Relaxed surfaces of Ca3Sc4O9 (Amm2)

Miller indices refer to the conventional cell with roughly a = 23.6 Å, b = 3.1 Å, c = 10.5 Å. A slab's termination, or an adsorbate's site, needn't be the most stable one. Unless it was free, the lattice is the bulk crystal's, which may come from another functional.

A (013) slab (30 Ca, 90 O and 40 Sc atoms), relaxed in r2SCAN with the first 54 atoms held:
160
Lattice="7.044 0 0 0 23.652 0 0 0 26.5989" pbc="T T F"
O 0.921 9.244 11.286
O 0.921 14.408 11.286
Sc 5.802 4.881 11.45
Sc 5.867 8.514 11.508
Sc 5.867 15.138 11.508
Sc 5.802 18.771 11.45
O 3.755 5.306 11.718
O 3.755 18.346 11.718
O 3.808 8.146 11.765
O 3.808 15.506 11.765
Ca 1.775 6.731 12.045
Ca 1.775 16.921 12.045
O 6.527 6.673 12.094
O 6.527 16.979 12.094
Ca 1.97 0 12.218
O 4.268 0 12.173
O 7.022 1.414 12.534
O 7.022 22.238 12.534
Sc 4.975 1.811 12.802
O 0.255 11.826 12.78
Ca 5.013 11.826 12.835
Sc 4.975 21.841 12.802
O 2.998 10.396 13.131
O 2.998 13.256 13.131
O 3.049 2.683 13.176
O 3.049 20.969 13.176
Ca 0.829 3.356 13.29
Ca 0.829 20.296 13.29
O 5.646 4.005 13.397
Sc 0.938 10.004 13.387
Sc 0.938 13.647 13.387
O 5.646 19.647 13.397
O 5.894 9.244 13.618
O 5.894 14.408 13.618
Sc 3.731 4.881 13.782
Sc 3.796 8.514 13.84
Sc 3.796 15.138 13.84
Sc 3.731 18.771 13.782
O 1.684 5.306 14.049
O 1.684 18.346 14.049
O 1.738 8.146 14.097
O 1.738 15.506 14.097
O 4.456 6.673 14.426
Ca 6.749 6.731 14.377
Ca 6.749 16.921 14.377
O 4.456 16.979 14.426
O 2.197 0 14.505
Ca 6.944 0 14.55
O 4.952 1.414 14.866
O 4.952 22.238 14.866
Sc 2.904 1.811 15.133
O 5.228 11.826 15.111
Sc 2.904 21.841 15.133
Ca 2.942 11.826 15.167
O 1.231 0 7.505
Ca 5.936 0 7.628
O 4.023 1.424 8.01
O 4.023 22.228 8.01
O 4.449 11.826 8.101
Sc 2.025 1.766 8.205
Sc 2.025 21.886 8.205
Ca 2.141 11.826 8.279
O 0.083 2.728 8.525
Ca 4.896 3.378 8.459
Ca 4.896 20.274 8.459
O 0.083 20.924 8.525
O 0.174 10.35 8.59
O 0.174 13.302 8.59
O 2.606 3.896 8.68
O 2.606 19.756 8.68
Sc 5.161 10.074 8.83
Sc 5.161 13.578 8.83
O 3.017 9.285 9.106
O 3.017 14.367 9.106
Sc 0.798 4.763 9.17
Sc 0.798 18.889 9.17
Sc 0.944 8.608 9.298
Sc 0.944 15.044 9.298
O 5.784 5.241 9.406
O 5.784 18.411 9.406
O 1.617 6.66 9.537
O 5.888 8.198 9.485
O 5.888 15.454 9.485
O 1.617 16.992 9.537
Ca 3.962 6.787 9.655
Ca 3.962 16.865 9.655
O 6.279 0 9.829
Ca 3.98 0 9.891
O 1.98 1.4 10.214
O 1.98 22.252 10.214
Sc 6.975 1.806 10.439
Sc 6.975 21.846 10.439
Ca 0.096 11.826 10.535
O 2.355 11.826 10.485
O 5.117 2.702 10.836
O 5.109 10.433 10.833
O 5.109 13.219 10.833
O 5.117 20.95 10.836
Ca 2.929 3.346 10.917
Ca 2.929 20.306 10.917
O 0.707 4.07 11.068
Sc 3.046 10.006 11.061
Sc 3.046 13.646 11.061
O 0.707 19.582 11.068
O 0.919 10.409 15.45
O 0.919 13.243 15.45
O 0.939 2.612 15.505
O 0.939 21.04 15.505
Ca 5.764 3.358 15.656
O 3.576 4.003 15.75
Sc 5.928 10.011 15.691
Sc 5.928 13.641 15.691
O 3.576 19.649 15.75
Ca 5.764 20.294 15.656
O 3.796 9.323 15.91
O 3.796 14.329 15.91
Sc 1.706 4.871 16.138
Sc 1.706 18.781 16.138
Sc 1.7 8.509 16.162
Sc 1.7 15.142 16.162
O 6.703 5.302 16.37
O 6.683 8.099 16.379
O 6.683 15.553 16.379
O 6.703 18.35 16.37
O 2.392 6.665 16.734
Ca 4.673 6.65 16.69
O 2.392 16.987 16.734
Ca 4.673 17.002 16.69
Ca 4.757 0 16.939
O 0.071 0 17.077
O 2.91 1.483 17.176
O 2.91 22.169 17.176
Sc 0.85 1.916 17.408
Sc 0.85 21.736 17.408
Ca 0.735 11.826 17.561
O 5.918 10.341 17.722
O 3.064 11.826 17.669
O 5.918 13.311 17.722
O 6.055 2.776 17.886
Sc 3.819 9.919 17.898
Sc 3.819 13.732 17.898
O 6.055 20.876 17.886
O 1.529 3.941 18.05
O 1.529 19.711 18.05
Ca 3.767 3.351 18.134
O 1.769 9.156 18.132
O 1.769 14.496 18.132
Ca 3.767 20.301 18.134
Sc 6.641 4.895 18.37
Sc 6.641 8.419 18.389
Sc 6.641 15.233 18.389
Sc 6.641 18.757 18.37
O 4.664 5.304 18.559
O 4.59 8.207 18.638
O 4.59 15.445 18.638
O 4.664 18.348 18.559
Ca 2.637 6.856 18.938
Ca 2.637 16.796 18.938
O 0.34 6.677 19.094
O 0.34 16.975 19.094

A (100) slab (12 Ca, 36 O and 16 Sc atoms), relaxed in r2SCAN:
64
Lattice="5.4927 0 0 -1.7704 5.9801 0 0 0 38.672" pbc="T T F"
O 1.58 0.855 7.509
Ca 5.022 1.291 7.573
O 3.517 2.581 8.906
O 2.502 5.643 8.855
Sc 2.501 0.759 9.167
Sc 1.972 3.804 9.518
O 1.086 1.977 10.202
O 0.248 4.926 10.261
Ca 0.009 0.031 10.826
Ca -0.829 2.98 10.837
O 2.682 4.036 11.432
O 3.611 1.068 11.679
Sc 1.983 2.186 12.42
Sc 1.062 5.212 12.384
O 1.106 0.326 12.789
O 0.243 3.319 12.81
Ca 4.909 1.448 14.174
O 2.882 2.499 14.196
O 2.005 5.44 14.189
Ca 4.077 4.452 14.275
O 1.165 0.337 15.647
O 0.274 3.328 15.657
Sc 2.019 2.219 16.028
Sc 1.158 5.213 16.029
O 3.829 1.126 16.763
O 2.953 4.121 16.761
Sc 0.136 0.034 17.515
Sc -0.753 3.023 17.513
O 1.006 1.917 17.905
O 0.121 4.908 17.906
Ca 2.708 0.795 19.333
O 3.868 2.765 19.337
Ca 1.822 3.785 19.339
O 2.983 5.755 19.335
O 1.006 1.918 20.766
O 0.121 4.907 20.767
Sc 0.133 0.033 21.159
Sc -0.749 3.024 21.157
O 3.838 1.131 21.911
O 2.943 4.116 21.909
Sc 2.043 2.223 22.643
Sc 1.134 5.209 22.644
O 1.159 0.338 23.015
O 0.28 3.327 23.025
Ca 4.962 1.462 24.397
O 2.89 2.449 24.483
Ca 4.023 4.438 24.498
O 1.997 5.489 24.475
O 1.128 0.328 25.862
O 0.221 3.316 25.883
Sc 1.947 2.222 26.288
Sc 1.097 5.176 26.252
O 2.726 4.058 26.993
O 3.567 1.046 27.24
Ca -0.876 3.021 27.846
Ca -1.715 5.97 27.835
O 1.133 1.935 28.411
O 0.201 4.967 28.47
Sc 2.857 0.814 29.154
Sc 1.615 3.749 29.505
O 3.387 2.653 29.817
O 2.631 5.571 29.766
Ca 4.136 4.281 31.099
O 0.695 3.845 31.163

A (013) slab (30 Ca, 90 O and 40 Sc atoms), relaxed in r2SCAN with the first 58 atoms held:
160
Lattice="7.044 0 0 0 23.652 0 0 0 26.3615" pbc="T T F"
Sc 1.66 4.881 11.089
Sc 1.726 8.514 11.147
Sc 1.726 15.138 11.147
Sc 1.66 18.771 11.089
O 6.657 5.306 11.356
O 6.711 8.146 11.404
O 6.711 15.506 11.404
O 6.657 18.346 11.356
O 2.385 6.673 11.733
Ca 4.678 6.731 11.684
Ca 4.678 16.921 11.684
O 2.385 16.979 11.733
O 0.126 0 11.812
Ca 4.873 0 11.857
O 2.881 1.414 12.173
O 2.881 22.238 12.173
Sc 0.834 1.811 12.44
O 3.157 11.826 12.418
Sc 0.834 21.841 12.44
Ca 0.872 11.826 12.474
O 5.952 2.683 12.815
O 5.9 10.396 12.769
O 5.9 13.256 12.769
O 5.952 20.969 12.815
Ca 3.732 3.356 12.929
Ca 3.732 20.296 12.929
O 1.504 4.005 13.036
Sc 3.841 10.004 13.026
Sc 3.841 13.647 13.026
O 1.504 19.647 13.036
O 1.753 9.244 13.257
O 1.753 14.408 13.257
Sc 6.633 4.881 13.421
Sc 6.633 18.771 13.421
Sc 6.699 8.514 13.479
Sc 6.699 15.138 13.479
O 4.586 5.306 13.688
O 4.64 8.146 13.735
O 4.64 15.506 13.735
O 4.586 18.346 13.688
Ca 2.607 6.731 14.015
Ca 2.607 16.921 14.015
O 5.099 0 14.143
O 0.314 6.673 14.064
O 0.314 16.979 14.064
Ca 2.802 0 14.188
O 0.81 1.414 14.505
O 0.81 22.238 14.505
O 1.086 11.826 14.75
Sc 5.807 1.811 14.772
Ca 5.845 11.826 14.805
Sc 5.807 21.841 14.772
O 3.881 2.683 15.146
O 3.83 10.396 15.101
O 3.83 13.256 15.101
O 3.881 20.969 15.146
Ca 1.661 3.356 15.26
Ca 1.661 20.296 15.26
O 6.69 1.585 7.532
O 6.69 22.067 7.532
O 0.309 11.826 7.733
Sc 4.948 2.23 7.935
Ca 5.055 11.826 7.929
Sc 4.948 21.422 7.935
Ca 0.825 3.364 8.055
Ca 0.825 20.288 8.055
O 3.018 2.919 8.18
O 3.07 10.371 8.238
O 3.07 13.281 8.238
O 3.018 20.733 8.18
O 5.564 4.069 8.401
O 5.564 19.583 8.401
Sc 1.011 10.078 8.47
Sc 1.011 13.574 8.47
O 5.918 9.32 8.739
O 5.918 14.332 8.739
Sc 3.657 4.898 8.878
Sc 3.85 8.647 8.943
Sc 3.85 15.005 8.943
Sc 3.657 18.754 8.878
O 1.628 5.276 9.05
O 1.748 8.207 9.121
O 1.748 15.445 9.121
O 1.628 18.375 9.05
Ca 6.973 0 9.153
O 4.528 6.725 9.188
O 4.528 16.927 9.188
Ca 6.861 6.78 9.295
Ca 6.861 16.872 9.295
O 2.209 0 9.453
O 4.863 1.472 9.797
O 4.863 22.179 9.797
Sc 2.813 1.77 10.055
O 5.251 11.826 10.139
Sc 2.813 21.882 10.055
Ca 2.991 11.826 10.173
O 0.996 2.729 10.447
O 0.996 20.923 10.447
O 0.97 10.434 10.476
O 0.97 13.218 10.476
Ca 5.849 3.369 10.609
Ca 5.849 20.283 10.609
O 3.637 4.178 10.749
Sc 5.953 10.007 10.708
Sc 5.953 13.645 10.708
O 3.637 19.474 10.749
O 3.843 9.207 10.946
O 3.843 14.445 10.946
Sc 1.788 10.012 15.333
Sc 1.788 13.64 15.333
O 6.493 3.997 15.382
O 6.493 19.655 15.382
O 6.703 9.322 15.549
O 6.703 14.33 15.549
Sc 4.638 4.891 15.773
Sc 4.604 8.513 15.804
Sc 4.604 15.139 15.804
Sc 4.638 18.761 15.773
O 2.58 5.318 16.002
O 2.542 8.104 16.023
O 2.542 15.548 16.023
O 2.58 18.334 16.002
Ca 0.538 6.662 16.328
Ca 0.538 16.99 16.328
O 5.309 6.675 16.381
O 5.309 16.977 16.381
O 5.742 1.509 16.885
O 5.742 22.143 16.885
Sc 3.731 2.072 17.048
Sc 3.731 21.58 17.048
Ca 0.904 0 17.056
O 3.232 0 17.058
Ca 3.645 11.826 17.205
O 5.971 11.826 17.301
O 1.778 10.349 17.361
O 1.778 13.303 17.361
O 1.906 2.826 17.47
Sc 6.721 9.922 17.538
Sc 6.721 13.73 17.538
O 1.906 20.826 17.47
O 4.442 3.969 17.719
O 4.442 19.683 17.719
Ca 6.726 3.319 17.843
O 4.674 9.168 17.771
O 4.674 14.484 17.771
Ca 6.726 20.333 17.843
Sc 2.501 4.942 18.004
Sc 2.504 8.439 18.032
Sc 2.504 15.213 18.032
Sc 2.501 18.71 18.004
O 0.526 5.316 18.2
O 0.526 18.336 18.2
O 0.454 8.214 18.28
O 0.454 15.438 18.28
Ca 5.354 0 18.558
Ca 5.553 6.857 18.588
Ca 5.553 16.795 18.588
O 3.251 6.699 18.734
O 3.251 16.953 18.734
O 0.238 0 19.051

A (211) slab (24 Ca, 72 O and 32 Sc atoms), relaxed in r2SCAN with the first 50 atoms held:
128
Lattice="5.4927 0 0 1.7704 24.3963 0 0 0 27.0638" pbc="T T F"
Sc 1.773 20.249 11.411
Sc 5.67 2.727 11.525
O 2.066 7.218 11.56
Sc 3.859 11.755 11.577
O 6.358 22.07 11.594
Ca 2.834 1.055 11.913
Ca 0.936 9.803 11.868
O 1.992 15.121 11.858
Sc 6.555 16.925 12.03
O 1.107 4.396 12.231
O 4.884 13.483 12.327
O 5.681 19.12 12.318
Sc 1.773 23.76 12.298
Sc 5.754 6.242 12.439
O 4.73 8.141 12.607
Ca 4.297 21.821 12.579
O 3.93 2.866 12.706
O 2.066 12.224 12.826
O 4.815 16.241 13.004
O 0.862 1.428 13.083
Ca 3.719 18.211 13.167
O 4.73 10.914 13.308
O 2.628 20.173 13.33
O 3.999 5.615 13.422
Sc 2.974 7.491 13.583
O 5.681 24.322 13.634
O 2.097 9.32 13.778
Ca 3.162 14.581 13.756
O 1.748 17.327 14.018
O 2.628 22.915 14.023
Sc 5.754 12.665 14.063
Ca 2.277 3.969 14.157
Sc 6.38 19.516 14.31
Sc 4.785 1.994 14.424
O 1.181 6.485 14.459
Sc 2.974 11.022 14.476
O 5.473 21.337 14.493
Ca 1.949 0.322 14.812
Ca 5.544 9.07 14.767
O 1.107 14.388 14.757
Sc 5.67 16.192 14.929
O 5.714 3.663 15.13
O 3.999 12.75 15.226
O 4.795 18.387 15.217
Sc 6.38 23.027 15.197
Sc 4.869 5.509 15.338
O 3.844 7.408 15.506
Ca 3.412 21.088 15.478
O 3.045 2.133 15.605
O 1.181 11.491 15.725
O 5.56 7.131 7.662
O 1.063 12.413 7.696
O 4.014 10.738 7.871
O 0.456 1.657 8.01
Sc 4.59 8.839 7.998
O 3.156 18.934 8.231
Ca 4.064 5.684 8.469
Sc 1.848 14.072 8.5
O 1.861 22.674 8.535
Sc 2.481 20.789 8.606
O 4.514 24.177 8.569
Sc 4.886 12.335 8.733
O 2.698 15.837 8.722
Ca 3.848 1.582 8.819
Sc 1.008 3.331 8.804
O 3.004 7.957 8.822
Ca 2.008 10.678 8.913
O 1.983 5.166 8.984
Sc 1.941 17.639 9.147
Sc 2.73 24.333 9.215
Sc 1.163 7.044 9.379
O 5.701 14.142 9.546
O 6.446 19.977 9.491
Ca 5.339 22.48 9.624
O 4.767 3.648 9.684
O 5.643 8.91 9.684
O 2.945 12.935 9.867
Ca 4.588 18.929 10.045
O 5.731 17.021 10.16
O 1.935 2.482 10.297
O 3.473 20.874 10.36
O 4.898 6.364 10.498
O 5.635 11.595 10.455
Ca 4.051 15.468 10.609
O 4.869 0.761 10.72
Sc 3.819 8.195 10.783
O 3 10.078 10.867
O 2.684 17.963 11.044
Ca 3.09 4.576 11.19
O 3.487 23.614 11.197
Sc 1.112 13.415 11.28
O 3.908 15.472 15.88
O 5.422 0.641 16.017
Ca 2.813 17.475 16.05
O 3.845 10.152 16.236
O 1.76 19.43 16.226
O 3.111 4.885 16.384
O 4.636 23.311 16.435
Sc 2.091 6.727 16.619
Ca 2.179 13.874 16.648
O 1.202 8.571 16.759
O 6.346 16.523 17.005
O 1.792 22.134 17.01
Ca 1.248 3.196 17.092
Sc 4.76 11.901 17.114
O 5.759 5.775 17.232
Sc 1.937 10.398 17.248
Sc 5.482 18.661 17.379
Sc 3.823 1.389 17.537
Ca 4.671 8.278 17.606
Sc 4.609 15.44 17.741
O 4.595 20.548 17.691
O 5.662 13.686 17.855
Sc 5.541 22.394 17.892
Ca 2.713 24.149 17.894
O 2.992 11.987 18.025
Sc 4.149 4.979 18.105
O 3.913 17.461 18.073
O 2.054 1.549 18.228
O 4.686 3.102 18.194
Ca 2.503 20.165 18.236
O 3.188 6.764 18.342
O 5.929 10.901 18.464
O 6.113 24.058 18.726
O 2.939 14.768 18.763
O 6.603 18.727 19.009
Ca 2.063 16.784 19.063
Ca 1.547 12.823 19.337

A (011) slab (24 Ca, 72 O and 32 Sc atoms), relaxed in r2SCAN with the first 43 atoms held:
128
Lattice="5.4927 0 0 0 23.652 0 0 0 26.9803" pbc="T T F"
O 5.473 0 11.342
Sc 0.888 1.811 11.611
Ca 0.936 11.826 11.625
Sc 0.888 21.841 11.611
O 1.748 4.005 11.866
O 1.748 19.647 11.866
O 2.066 9.244 11.96
O 2.066 14.408 11.96
Ca 3.162 6.731 12.284
Ca 3.162 16.921 12.284
Ca 3.412 0 12.358
O 4.73 10.396 12.748
O 4.73 13.256 12.748
O 4.795 2.683 12.768
O 4.795 20.969 12.768
Sc 0.177 4.881 13.027
Sc 0.177 18.771 13.027
Sc 0.261 8.514 13.052
Sc 0.261 15.138 13.052
O 1.107 6.673 13.302
O 1.107 16.979 13.302
O 1.743 1.414 13.49
O 1.743 22.238 13.49
O 2.097 11.826 13.595
Ca 2.834 3.356 13.813
Ca 2.834 20.296 13.813
Sc 2.974 10.004 13.855
Sc 2.974 13.647 13.855
O 3.93 5.306 14.138
O 3.93 18.346 14.138
O 3.999 8.146 14.158
O 3.999 15.506 14.158
O 4.588 0 14.332
Sc 0.002 1.811 14.601
Ca 0.051 11.826 14.615
Sc 0.002 21.841 14.601
O 0.862 4.005 14.856
O 1.181 9.244 14.95
O 1.181 14.408 14.95
O 0.862 19.647 14.856
Ca 2.527 0 15.348
Ca 2.277 6.731 15.274
Ca 2.277 16.921 15.274
O 4.074 11.825 7.421
Ca 4.574 3.497 7.697
Ca 4.343 20.276 7.677
O 3.474 22.301 7.664
Sc 4.583 10.005 8.131
Sc 4.566 13.685 8.124
O 0.949 0.099 8.157
O 0.085 8.319 8.199
O 0.034 15.367 8.211
O 5.352 5.24 8.379
O 5.311 18.512 8.391
O 2.622 3.551 8.617
Sc 1.876 21.912 8.702
Sc 1.708 1.737 8.841
Ca 2.004 11.879 8.75
O 2.493 19.902 8.855
O 2.948 9.424 9.099
O 2.897 14.144 9.088
Ca 4.111 6.868 9.215
Ca 4.112 16.923 9.234
Ca 4.546 23.317 9.302
O 0.113 2.623 9.653
O 0.077 21.2 9.693
O 0.149 10.45 9.772
O 0.13 13.191 9.751
Sc 1.01 4.898 9.934
Sc 1.153 8.547 9.891
Sc 1.134 15.145 9.89
Sc 1.039 18.805 9.873
O 2.025 6.645 10.124
O 2.002 16.971 10.12
O 2.606 1.41 10.544
O 2.628 22.282 10.545
O 3.007 11.812 10.663
Ca 3.711 3.384 10.771
Ca 3.716 20.244 10.786
Sc 3.825 9.983 10.972
Sc 3.821 13.691 10.968
O 4.833 5.302 11.167
O 4.898 8.146 11.152
O 4.888 15.481 11.155
O 4.798 18.325 11.205
O 3.965 2.729 15.779
O 3.838 10.369 15.751
O 3.834 13.259 15.751
O 3.963 20.989 15.798
Sc 4.807 4.81 15.945
Sc 4.908 15.13 15.945
Sc 4.837 18.847 15.949
Sc 4.905 8.535 15.951
O 0.203 6.623 16.215
O 0.207 16.995 16.208
O 0.895 1.472 16.446
O 0.875 22.225 16.453
O 1.179 11.81 16.811
Ca 2.013 3.297 16.906
Sc 2.089 9.971 17.027
Sc 2.084 13.697 17.028
Ca 2.075 20.443 17.027
O 3.111 8.037 17.119
O 3.106 15.607 17.121
O 3.073 5.245 17.227
O 3.13 18.437 17.239
O 3.536 0.077 17.278
Sc 4.75 1.624 17.657
Ca 4.547 11.863 17.724
Sc 4.764 22.2 17.706
O 0.339 8.907 17.839
O 0.326 14.672 17.822
O 0.164 4.247 17.884
O 0.304 19.254 17.873
Ca 1.197 17.093 18.149
Ca 1.139 6.575 18.162
O 3.23 10.202 18.67
O 3.209 13.451 18.678
O 3.3 2.687 18.782
Sc 4.049 4.673 18.85
Sc 4.136 8.464 18.776
Sc 4.155 15.189 18.775
Sc 4.17 18.965 18.848
O 3.587 20.932 18.79
O 0.023 0.176 18.892
Ca 2.137 0.486 18.897
O 4.544 6.555 19.464
O 4.603 17.045 19.48
